Relaxed structures: In0.9375Ga0.0625As0.9375Sb0.0625/In0.375Al0.625As0.8125Sb0.1875 on InAs(001)

Each layer is strained to the substrate's lattice, and an alloy is one quasirandom cell.

Bulk In0.375Al0.625As0.8125Sb0.1875, strained in its (001) plane (10 Al, 13 As, 6 In and 3 Sb atoms), relaxed in r2SCAN+rVV10:
32
Lattice="8.6069 0 0 0 8.6069 0 0 0 11.4217" pbc="T T T"
In 8.604 0.055 0.642
Al 0.018 4.244 0.672
Al 4.305 0.147 0.752
Al 4.291 4.171 0.759
As 2.127 4.164 2.009
As 6.483 4.174 2.014
As 2.23 0.137 2.115
As 6.377 0.139 2.121
In 2.112 6.415 3.404
In 6.499 6.433 3.439
Al 2.16 2.2 3.516
Al 6.448 2.191 3.531
As 0.015 2.174 4.791
As 4.288 2.287 4.908
As 0.02 6.442 4.962
Sb 4.287 6.354 5.091
In 0.087 0.062 6.364
In 0.011 4.245 6.439
In 4.207 0.145 6.479
Al 4.292 4.17 6.551
As 6.382 4.244 7.93
As 2.224 4.254 7.948
Sb 6.491 0.017 8.041
As 2.106 0.032 8.062
Al 2.154 2.18 9.349
Al 6.529 6.299 9.337
Al 2.088 6.413 9.273
Al 6.445 2.269 9.418
As 0.012 2.283 10.622
As 4.287 2.171 10.72
As 0.019 6.323 10.691
Sb 4.293 6.448 10.794

A superlattice of the two layers (15 Al, 43 As, 1 Ga, 32 In and 5 Sb atoms), relaxed in r2SCAN:
96
Lattice="8.6069 0 0 0 8.6069 0 0 0 35.412" pbc="T T T"
In 8.606 4.262 0.699
In 8.603 0.041 0.759
In 4.307 0.146 0.786
In 4.305 4.151 0.803
As 2.158 0.038 2.307
As 6.449 0.037 2.315
As 2.129 4.266 2.269
As 6.478 4.265 2.272
In 2.179 6.435 3.783
In 6.428 6.434 3.786
In 2.16 2.172 3.851
In 6.448 2.173 3.855
As 0.001 2.152 5.321
As 0.001 6.455 5.281
As 4.303 2.25 5.407
As 4.303 6.354 5.382
In 0.001 0.004 6.804
In 0.001 4.301 6.806
Ga 4.304 4.305 6.826
In 4.304 8.6 6.83
As 2.238 4.286 8.243
As 6.369 4.287 8.244
As 2.137 0.019 8.33
As 6.471 0.019 8.33
In 2.087 6.434 9.772
In 6.521 6.434 9.773
In 2.169 2.174 9.861
In 6.439 2.174 9.862
As 4.304 2.146 11.423
As 0.002 2.172 11.389
As 0.002 6.436 11.371
Sb 4.303 6.469 11.413
In 0.002 4.311 12.945
In 0.003 8.601 12.913
In 4.303 4.227 13.014
In 4.303 0.084 13.052
As 2.145 4.311 14.503
As 6.465 4.311 14.498
As 2.118 8.605 14.522
As 6.491 8.604 14.513
In 2.151 2.166 16.017
In 6.458 2.162 16.006
In 2.171 6.446 16.066
In 6.438 6.448 16.058
As 8.603 2.252 17.499
As 4.31 2.148 17.556
As 8.604 6.37 17.588
As 4.309 6.475 17.655
Al 4.307 0.054 18.933
Al 4.314 4.271 18.888
Al 8.599 4.26 18.898
In 0 0.055 18.952
As 2.153 4.187 20.17
As 6.457 4.198 20.22
As 2.267 0.123 20.342
As 6.344 0.124 20.352
In 2.121 6.402 21.625
Al 2.19 2.217 21.696
Al 6.419 2.2 21.727
In 6.492 6.431 21.677
As 0.018 2.184 22.962
As 4.285 2.297 23.131
As 0.025 6.444 23.18
Sb 4.283 6.353 23.329
In 0.085 0.078 24.567
In 0.011 4.239 24.644
In 4.205 0.154 24.701
Al 4.291 4.168 24.778
As 6.383 4.239 26.146
As 2.221 4.249 26.163
As 2.101 0.036 26.28
Sb 6.493 0.022 26.263
Al 2.087 6.408 27.487
Al 2.154 2.183 27.569
Al 6.443 2.275 27.645
Al 6.526 6.292 27.556
As 0.015 2.292 28.839
As 0.021 6.307 28.9
As 4.282 2.177 28.954
Sb 4.289 6.436 29.022
In 8.603 0.047 30.244
Al 0.026 4.241 30.328
Al 4.302 0.143 30.395
Al 4.28 4.166 30.436
As 2.205 0.133 31.732
As 6.398 0.131 31.73
As 2.114 4.164 31.716
As 6.492 4.163 31.669
In 2.082 6.45 33.082
In 6.524 6.438 33.067
Al 2.13 2.151 33.185
Al 6.476 2.16 33.167
As 8.602 2.133 34.521
As 4.307 2.16 34.482
Sb 4.307 6.443 34.695
As 8.602 6.472 34.664
